Relaxed structures from a DFT study of an ordered alloy with Si on 1 of 8 Al sites in AlN (P63mc); wurtzite structure, neutral Al7SiN8 cell of symmetry P3m1, in tension along [0001]

They can include metastable forms, forms that only their symmetry keeps from distorting, and reference structures, such as a clean host or a free molecule. Many lattices were held, and may come from another functional.

The crystal with its guest (Al7SiN8), relaxed in r2SCAN with its tensile strain held at 1% and its other strains free:
{"group": "P3m1", "cell": {"a": 6.17, "c": 5.045}, "sites": [["Al", "1b", "1/3", "2/3", 0.4818], ["Al", "3d", 0.3314, 0.1657, 0.5085], ["Al", "3d", 0.5057, 0.0114, 0.9908], ["N", "1a", 0, 0, 0.6623], ["N", "1b", "1/3", "2/3", 0.1041], ["N", "3d", 0.0029, 0.5014, 0.6107], ["N", "3d", 0.3103, 0.1552, 0.1291], ["Si", "1a", 0, 0, 0.0186]]}

The crystal with its guest (Al7SiN8), relaxed in r2SCAN with its tensile strain held at 2.5% and its other strains free:
{"group": "P3m1", "cell": {"a": 6.15, "c": 5.12}, "sites": [["Al", "1a", 0, 0, 0.4797], ["Al", "3d", 0.172, 0.3441, 0.9885], ["Al", "3d", 0.5012, 0.0025, 0.5077], ["N", "1a", 0, 0, 0.1049], ["N", "1c", "2/3", "1/3", 0.6656], ["N", "3d", 0.1651, 0.3302, 0.6115], ["N", "3d", 0.5109, 0.0218, 0.1304], ["Si", "1c", "2/3", "1/3", 0.0195]]}

The crystal with its guest (Al7SiN8), relaxed in r2SCAN with its tensile strain held at 5% and its other strains free:
{"group": "P3m1", "cell": {"a": 6.122, "c": 5.245}, "sites": [["Al", "1b", "1/3", "2/3", 0.523], ["Al", "3d", 0.33, 0.165, 0.4931], ["Al", "3d", 0.5049, 0.0097, 0.0144], ["N", "1a", 0, 0, 0.3296], ["N", "1b", "1/3", "2/3", 0.8945], ["N", "3d", 0.0036, 0.5018, 0.3874], ["N", "3d", 0.3134, 0.1567, 0.8683], ["Si", "1a", 0, 0, 0.9791]]}

The crystal with its guest (Al7SiN8), relaxed in r2SCAN with its tensile strain held at 7.5% and its other strains free:
{"group": "P3m1", "cell": {"a": 6.102, "c": 5.37}, "sites": [["Al", "1a", 0, 0, 0.4759], ["Al", "3d", 0.1709, 0.3418, 0.9838], ["Al", "3d", 0.5021, 0.0042, 0.5067], ["N", "1a", 0, 0, 0.106], ["N", "1c", "2/3", "1/3", 0.6742], ["N", "3d", 0.1648, 0.3297, 0.6132], ["N", "3d", 0.5091, 0.0182, 0.1316], ["Si", "1c", "2/3", "1/3", 0.0222]]}

The crystal with its guest (Al7SiN8), relaxed in r2SCAN with its tensile strain held at 10% and its other strains free:
{"group": "P3m1", "cell": {"a": 6.087, "c": 5.495}, "sites": [["Al", "1b", "1/3", "2/3", 0.5231], ["Al", "3d", 0.3277, 0.1638, 0.4925], ["Al", "3d", 0.5034, 0.0067, 0.0166], ["N", "1a", 0, 0, 0.3227], ["N", "1b", "1/3", "2/3", 0.8936], ["N", "3d", 0.0035, 0.5018, 0.3864], ["N", "3d", 0.3173, 0.1586, 0.871], ["Si", "1a", 0, 0, 0.977]]}

The crystal with its guest (Al7SiN8), relaxed in r2SCAN with its tensile strain held at 15% and its other strains free:
{"group": "P3m1", "cell": {"a": 6.076, "c": 5.745}, "sites": [["Al", "1b", "1/3", "2/3", 0.4841], ["Al", "3d", 0.0043, 0.5021, 0.9856], ["Al", "3d", 0.3213, 0.1607, 0.5281], ["N", "1a", 0, 0, 0.6868], ["N", "1b", "1/3", "2/3", 0.1162], ["N", "3d", 0.0039, 0.5019, 0.6216], ["N", "3d", 0.3226, 0.1613, 0.0938], ["Si", "1a", 0, 0, 0.0101]]}

The crystal with its guest (Al7SiN8), relaxed in r2SCAN with its tensile strain held at 13.75% and its other strains free:
{"group": "P3m1", "cell": {"a": 6.071, "c": 5.682}, "sites": [["Al", "1b", "1/3", "2/3", 0.4838], ["Al", "3d", 0.0023, 0.5012, 0.9842], ["Al", "3d", 0.3212, 0.1606, 0.518], ["N", "1a", 0, 0, 0.6887], ["N", "1b", "1/3", "2/3", 0.1133], ["N", "3d", 0.0029, 0.5015, 0.619], ["N", "3d", 0.3237, 0.1619, 0.1059], ["Si", "1a", 0, 0, 0.017]]}

The crystal with its guest (Al7SiN8), relaxed in r2SCAN with its tensile strain held at 12.5% and its other strains free:
{"group": "P3m1", "cell": {"a": 6.073, "c": 5.62}, "sites": [["Al", "1a", 0, 0, 0.4824], ["Al", "3d", 0.1664, 0.3329, 0.9834], ["Al", "3d", 0.5056, 0.0112, 0.5125], ["N", "1a", 0, 0, 0.1116], ["N", "1c", "2/3", "1/3", 0.6877], ["N", "3d", 0.1654, 0.3308, 0.6174], ["N", "3d", 0.5048, 0.0097, 0.1137], ["Si", "1c", "2/3", "1/3", 0.0214]]}

The crystal with its guest (Al7SiN8), relaxed in PBEsol with its tensile strain held at 1% and its other strains free:
{"group": "P3m1", "cell": {"a": 6.182, "c": 5.062}, "sites": [["Al", "1c", "2/3", "1/3", 0.5159], ["Al", "3d", 0.168, 0.3361, 0.4926], ["Al", "3d", 0.3262, 0.1631, 0.009], ["N", "1b", "1/3", "2/3", 0.3378], ["N", "1c", "2/3", "1/3", 0.8934], ["N", "3d", 0.1764, 0.3528, 0.8734], ["N", "3d", 0.3354, 0.1677, 0.3873], ["Si", "1b", "1/3", "2/3", 0.9821]]}

The crystal with its guest (Al7SiN8), relaxed in PBEsol with its tensile strain held at 2.5% and its other strains free:
{"group": "P3m1", "cell": {"a": 6.16, "c": 5.137}, "sites": [["Al", "1b", "1/3", "2/3", 0.482], ["Al", "3d", 0.3298, 0.1649, 0.5065], ["Al", "3d", 0.5032, 0.0064, 0.9885], ["N", "1a", 0, 0, 0.666], ["N", "1b", "1/3", "2/3", 0.1076], ["N", "3d", 0.0023, 0.5012, 0.6137], ["N", "3d", 0.3152, 0.1576, 0.1277], ["Si", "1a", 0, 0, 0.0188]]}

The crystal with its guest (Al7SiN8), relaxed in PBEsol with its tensile strain held at 5% and its other strains free:
{"group": "P3m1", "cell": {"a": 6.131, "c": 5.262}, "sites": [["Al", "1a", 0, 0, 0.5204], ["Al", "3d", 0.1692, 0.3385, 0.0146], ["Al", "3d", 0.5024, 0.0047, 0.4945], ["N", "1a", 0, 0, 0.8911], ["N", "1c", "2/3", "1/3", 0.3283], ["N", "3d", 0.1654, 0.3308, 0.3848], ["N", "3d", 0.5081, 0.0161, 0.8715], ["Si", "1c", "2/3", "1/3", 0.98]]}

The crystal with its guest (Al7SiN8), relaxed in PBEsol with its tensile strain held at 7.5% and its other strains free:
{"group": "P3m1", "cell": {"a": 6.109, "c": 5.388}, "sites": [["Al", "1b", "1/3", "2/3", 0.4784], ["Al", "3d", 0.3273, 0.1637, 0.5053], ["Al", "3d", 0.5021, 0.0043, 0.9835], ["N", "1a", 0, 0, 0.6764], ["N", "1b", "1/3", "2/3", 0.1095], ["N", "3d", 0.0027, 0.5013, 0.6161], ["N", "3d", 0.3188, 0.1594, 0.1281], ["Si", "1a", 0, 0, 0.021]]}

The crystal with its guest (Al7SiN8), relaxed in PBEsol with its tensile strain held at 10% and its other strains free:
{"group": "P3m1", "cell": {"a": 6.093, "c": 5.513}, "sites": [["Al", "1c", "2/3", "1/3", 0.5214], ["Al", "3d", 0.1705, 0.341, 0.4938], ["Al", "3d", 0.3304, 0.1652, 0.0176], ["N", "1b", "1/3", "2/3", 0.3189], ["N", "1c", "2/3", "1/3", 0.8901], ["N", "3d", 0.173, 0.346, 0.8743], ["N", "3d", 0.336, 0.168, 0.3835], ["Si", "1b", "1/3", "2/3", 0.9783]]}

The crystal with its guest (Al7SiN8), relaxed in PBEsol with its tensile strain held at 15% and its other strains free:
{"group": "P3m1", "cell": {"a": 6.084, "c": 5.764}, "sites": [["Al", "1c", "2/3", "1/3", 0.5166], ["Al", "3d", 0.1721, 0.3442, 0.4771], ["Al", "3d", 0.3367, 0.1684, 0.0152], ["N", "1b", "1/3", "2/3", 0.3145], ["N", "1c", "2/3", "1/3", 0.8844], ["N", "3d", 0.1721, 0.3442, 0.8993], ["N", "3d", 0.3371, 0.1685, 0.3788], ["Si", "1b", "1/3", "2/3", 0.9894]]}

The crystal with its guest (Al7SiN8), relaxed in PBEsol with its tensile strain held at 12.5% and its other strains free:
{"group": "P3m1", "cell": {"a": 6.083, "c": 5.638}, "sites": [["Al", "1c", "2/3", "1/3", 0.4808], ["Al", "3d", 0.1716, 0.3433, 0.5108], ["Al", "3d", 0.3332, 0.1666, 0.9827], ["N", "1b", "1/3", "2/3", 0.6857], ["N", "1c", "2/3", "1/3", 0.1118], ["N", "3d", 0.172, 0.3441, 0.1173], ["N", "3d", 0.336, 0.168, 0.618], ["Si", "1b", "1/3", "2/3", 0.0192]]}

The crystal with its guest (Al7SiN8), relaxed in PBEsol with its tensile strain held at 14.37% and its other strains free:
{"group": "P3m1", "cell": {"a": 6.082, "c": 5.732}, "sites": [["Al", "1a", 0, 0, 0.4826], ["Al", "3d", 0.1654, 0.3308, 0.9843], ["Al", "3d", 0.5054, 0.0107, 0.5184], ["N", "1a", 0, 0, 0.1141], ["N", "1c", "2/3", "1/3", 0.6857], ["N", "3d", 0.1651, 0.3301, 0.6203], ["N", "3d", 0.5054, 0.0108, 0.1065], ["Si", "1c", "2/3", "1/3", 0.0131]]}

The crystal with its guest (Al7SiN8), relaxed in PBEsol with its tensile strain held at 13.75% and its other strains free:
{"group": "P3m1", "cell": {"a": 6.081, "c": 5.701}, "sites": [["Al", "1b", "1/3", "2/3", 0.4818], ["Al", "3d", 0.0015, 0.5007, 0.9834], ["Al", "3d", 0.3227, 0.1613, 0.5154], ["N", "1a", 0, 0, 0.6861], ["N", "1b", "1/3", "2/3", 0.1133], ["N", "3d", 0.003, 0.5015, 0.6194], ["N", "3d", 0.3228, 0.1614, 0.1108], ["Si", "1a", 0, 0, 0.0159]]}

The crystal with its guest (Al7SiN8), relaxed in PBEsol with its tensile strain held at 13.11% and its other strains free:
{"group": "P3m1", "cell": {"a": 6.082, "c": 5.669}, "sites": [["Al", "1c", "2/3", "1/3", 0.5188], ["Al", "3d", 0.1718, 0.3436, 0.4872], ["Al", "3d", 0.334, 0.167, 0.017], ["N", "1b", "1/3", "2/3", 0.314], ["N", "1c", "2/3", "1/3", 0.8876], ["N", "3d", 0.1719, 0.3439, 0.8856], ["N", "3d", 0.3362, 0.1681, 0.3813], ["Si", "1b", "1/3", "2/3", 0.9822]]}

The crystal with its guest (Al7SiN8), relaxed in RPBE with its tensile strain held at 1% and its other strains free:
{"group": "P3m1", "cell": {"a": 6.258, "c": 5.115}, "sites": [["Al", "1b", "1/3", "2/3", 0.4821], ["Al", "3d", 0.3309, 0.1655, 0.5086], ["Al", "3d", 0.5047, 0.0094, 0.9906], ["N", "1a", 0, 0, 0.6636], ["N", "1b", "1/3", "2/3", 0.1043], ["N", "3d", 0.0027, 0.5013, 0.6108], ["N", "3d", 0.3117, 0.1558, 0.128], ["Si", "1a", 0, 0, 0.02]]}

The crystal with its guest (Al7SiN8), relaxed in RPBE with its tensile strain held at 2.5% and its other strains free:
{"group": "P3m1", "cell": {"a": 6.237, "c": 5.191}, "sites": [["Al", "1c", "2/3", "1/3", 0.4801], ["Al", "3d", 0.1682, 0.3365, 0.5079], ["Al", "3d", 0.3248, 0.1624, 0.9882], ["N", "1b", "1/3", "2/3", 0.6673], ["N", "1c", "2/3", "1/3", 0.105], ["N", "3d", 0.1768, 0.3535, 0.129], ["N", "3d", 0.3362, 0.1681, 0.6116], ["Si", "1b", "1/3", "2/3", 0.0212]]}

The crystal with its guest (Al7SiN8), relaxed in RPBE with its tensile strain held at 5% and its other strains free:
{"group": "P3m1", "cell": {"a": 6.209, "c": 5.318}, "sites": [["Al", "1c", "2/3", "1/3", 0.4783], ["Al", "3d", 0.1689, 0.3378, 0.5071], ["Al", "3d", 0.3263, 0.1632, 0.9854], ["N", "1b", "1/3", "2/3", 0.6726], ["N", "1c", "2/3", "1/3", 0.1062], ["N", "3d", 0.1756, 0.3512, 0.1294], ["N", "3d", 0.3363, 0.1682, 0.6129], ["Si", "1b", "1/3", "2/3", 0.0226]]}

The crystal with its guest (Al7SiN8), relaxed in RPBE with its tensile strain held at 7.5% and its other strains free:
{"group": "P3m1", "cell": {"a": 6.187, "c": 5.445}, "sites": [["Al", "1b", "1/3", "2/3", 0.4783], ["Al", "3d", 0.3273, 0.1637, 0.507], ["Al", "3d", 0.5026, 0.0051, 0.9839], ["N", "1a", 0, 0, 0.6768], ["N", "1b", "1/3", "2/3", 0.1073], ["N", "3d", 0.0029, 0.5014, 0.614], ["N", "3d", 0.3178, 0.1589, 0.1279], ["Si", "1a", 0, 0, 0.0234]]}

The crystal with its guest (Al7SiN8), relaxed in RPBE with its tensile strain held at 10% and its other strains free:
{"group": "P3m1", "cell": {"a": 6.171, "c": 5.571}, "sites": [["Al", "1c", "2/3", "1/3", 0.5199], ["Al", "3d", 0.1707, 0.3413, 0.4912], ["Al", "3d", 0.3308, 0.1654, 0.0164], ["N", "1b", "1/3", "2/3", 0.3193], ["N", "1c", "2/3", "1/3", 0.8916], ["N", "3d", 0.1732, 0.3465, 0.8768], ["N", "3d", 0.3359, 0.1679, 0.3849], ["Si", "1b", "1/3", "2/3", 0.9771]]}

The crystal with its guest (Al7SiN8), relaxed in RPBE with its tensile strain held at 15% and its other strains free:
{"group": "P3m1", "cell": {"a": 6.166, "c": 5.825}, "sites": [["Al", "1b", "1/3", "2/3", 0.4857], ["Al", "3d", 0.0051, 0.5025, 0.9874], ["Al", "3d", 0.3234, 0.1617, 0.5322], ["N", "1a", 0, 0, 0.6822], ["N", "1b", "1/3", "2/3", 0.1169], ["N", "3d", 0.0044, 0.5022, 0.6218], ["N", "3d", 0.3213, 0.1606, 0.0897], ["Si", "1a", 0, 0, 0.0059]]}

The crystal with its guest (Al7SiN8), relaxed in RPBE with its tensile strain held at 13.75% and its other strains free:
{"group": "P3m1", "cell": {"a": 6.161, "c": 5.761}, "sites": [["Al", "1c", "2/3", "1/3", 0.5155], ["Al", "3d", 0.1719, 0.3437, 0.4775], ["Al", "3d", 0.3366, 0.1683, 0.0141], ["N", "1b", "1/3", "2/3", 0.3167], ["N", "1c", "2/3", "1/3", 0.8859], ["N", "3d", 0.1724, 0.3447, 0.8981], ["N", "3d", 0.3365, 0.1683, 0.3803], ["Si", "1b", "1/3", "2/3", 0.9878]]}

The crystal with its guest (Al7SiN8), relaxed in RPBE with its tensile strain held at 13.13% and its other strains free:
{"group": "P3m1", "cell": {"a": 6.16, "c": 5.73}, "sites": [["Al", "1a", 0, 0, 0.4848], ["Al", "3d", 0.1657, 0.3313, 0.9853], ["Al", "3d", 0.5052, 0.0103, 0.5175], ["N", "1a", 0, 0, 0.1122], ["N", "1c", "2/3", "1/3", 0.6836], ["N", "3d", 0.1654, 0.3307, 0.6185], ["N", "3d", 0.5056, 0.0113, 0.1082], ["Si", "1c", "2/3", "1/3", 0.0151]]}

The crystal with its guest (Al7SiN8), relaxed in RPBE with its tensile strain held at 12.5% and its other strains free:
{"group": "P3m1", "cell": {"a": 6.161, "c": 5.698}, "sites": [["Al", "1c", "2/3", "1/3", 0.5167], ["Al", "3d", 0.1717, 0.3433, 0.4847], ["Al", "3d", 0.3345, 0.1673, 0.0153], ["N", "1b", "1/3", "2/3", 0.3165], ["N", "1c", "2/3", "1/3", 0.8882], ["N", "3d", 0.1723, 0.3447, 0.8884], ["N", "3d", 0.336, 0.168, 0.3822], ["Si", "1b", "1/3", "2/3", 0.9828]]}

The crystal with its guest (Al7SiN8), relaxed in RPBE with its tensile strain held at 11.25% and its other strains free:
{"group": "P3m1", "cell": {"a": 6.164, "c": 5.635}, "sites": [["Al", "1c", "2/3", "1/3", 0.5186], ["Al", "3d", 0.1713, 0.3425, 0.4887], ["Al", "3d", 0.3328, 0.1664, 0.0161], ["N", "1b", "1/3", "2/3", 0.3176], ["N", "1c", "2/3", "1/3", 0.8894], ["N", "3d", 0.1725, 0.3451, 0.8821], ["N", "3d", 0.3358, 0.1679, 0.3835], ["Si", "1b", "1/3", "2/3", 0.9793]]}
